Relaxed structures: GaAs/In0.25Al0.125Ga0.625As0.875Sb0.125 on GaAs(001)

Each layer is strained to the substrate's lattice, and an alloy is one quasirandom cell.

Bulk In0.25Al0.125Ga0.625As0.875Sb0.125, strained in its (001) plane (2 Al, 14 As, 10 Ga, 4 In and 2 Sb atoms), relaxed in r2SCAN+rVV10:
32
Lattice="7.9917 0 0 0 7.9917 0 0 0 11.9575" pbc="T T T"
In 7.889 0.022 0.66
Ga 4.1 0.121 0.786
In 7.982 3.97 0.766
Ga 4.008 3.89 0.876
Sb 2.063 0.001 2.318
As 5.927 0.03 2.353
As 2.064 3.971 2.366
As 5.929 3.968 2.373
Ga 5.968 1.989 3.785
Ga 5.941 6.004 3.767
Ga 2.027 2.052 3.862
Al 2.034 5.904 3.858
As 7.964 1.919 5.161
As 7.968 6.073 5.179
As 4.03 2.009 5.274
As 4.011 5.978 5.304
Ga 4.018 0.017 6.703
Al 7.968 0.028 6.682
Ga 4.041 3.976 6.719
In 7.962 3.971 6.711
As 1.998 0.12 8.074
As 5.99 0.021 8.175
As 2.106 3.89 8.167
As 5.901 3.98 8.258
In 1.974 6.025 9.596
Ga 5.987 5.998 9.592
Ga 2.064 1.984 9.677
Ga 5.949 1.999 9.673
As 0.004 2.025 10.992
As 7.877 5.964 11.073
As 4.02 2.011 11.22
Sb 4.078 5.99 11.32

A superlattice of the two layers (3 Al, 45 As, 39 Ga, 6 In and 3 Sb atoms), relaxed in r2SCAN:
96
Lattice="7.9917 0 0 0 7.9917 0 0 0 34.8894" pbc="T T T"
Ga 4.016 3.996 0.722
Ga 7.966 4.009 0.7
Ga 3.993 7.987 0.686
Ga 7.99 7.976 0.656
As 1.99 4.003 2.098
As 5.996 3.999 2.137
As 1.99 7.983 2.089
As 5.999 7.986 2.09
Ga 1.992 1.997 3.504
Ga 5.997 1.987 3.519
Ga 1.996 5.994 3.517
Ga 5.994 6.003 3.527
As 0.002 1.995 4.928
As 3.992 1.994 4.924
As 0.002 5.997 4.932
As 3.993 5.997 4.934
Ga 0.002 0.001 6.341
Ga 3.994 0.002 6.346
Ga 0 3.995 6.339
Ga 3.996 3.994 6.343
As 1.994 0.001 7.754
As 5.999 0.001 7.754
As 1.994 3.995 7.757
As 5.998 3.995 7.756
Ga 1.992 1.994 9.168
Ga 6.002 1.996 9.171
Ga 1.993 5.998 9.167
Ga 6.001 5.996 9.17
As 0.004 1.992 10.601
As 3.995 1.991 10.563
As 0.005 6 10.599
As 3.995 6 10.565
Ga 0.001 0 12.035
Ga 3.999 0.001 11.983
Ga 0.012 3.997 12.009
Ga 3.988 3.994 11.956
As 2.03 0.002 13.428
As 5.968 0.002 13.429
As 2.03 3.994 13.411
As 5.968 3.996 13.368
Ga 2.046 2.004 14.843
Ga 5.96 2.032 14.81
Ga 2.048 5.988 14.837
Ga 5.954 5.963 14.808
As 7.984 2.033 16.146
As 7.984 5.96 16.132
As 4.022 2.031 16.324
As 4.017 5.963 16.317
Ga 4.079 7.988 17.688
In 7.904 7.987 17.706
In 0.011 4.003 17.822
Ga 4.002 4.002 17.825
Sb 2.098 7.972 19.313
As 5.884 7.978 19.309
As 2.097 4.002 19.375
As 5.907 4.012 19.351
Ga 5.937 1.985 20.715
Ga 2.053 2.054 20.83
Ga 5.935 6.009 20.779
Al 2.038 5.912 20.878
As 7.954 1.917 22.092
As 7.965 6.076 22.178
As 4.038 2.01 22.256
As 4.012 5.981 22.315
Ga 4.018 0.025 23.693
Al 7.964 0.044 23.65
Ga 4.042 3.97 23.709
In 7.959 3.954 23.682
As 1.991 0.127 25.049
As 2.101 3.888 25.149
As 5.993 0.027 25.153
As 5.903 3.976 25.243
In 1.977 6.031 26.574
Ga 5.986 6.003 26.568
Ga 2.061 1.982 26.658
Ga 5.946 1.995 26.656
As 0.001 2.021 27.966
As 7.875 5.966 28.046
As 4.017 1.998 28.203
Sb 4.081 6.003 28.308
In 7.888 0.022 29.59
In 7.976 3.967 29.686
Ga 4.102 0.127 29.76
Ga 4.011 3.883 29.799
Sb 2.039 0.006 31.272
As 5.951 0.041 31.315
As 2.061 3.961 31.27
As 5.93 3.953 31.296
Ga 5.953 5.986 32.682
Ga 5.987 2.003 32.758
Ga 1.996 2.071 32.799
Al 2.02 5.878 32.764
As 7.966 5.967 34.114
As 4.002 2.013 34.193
As 7.977 2.019 34.179
As 4.006 5.972 34.175
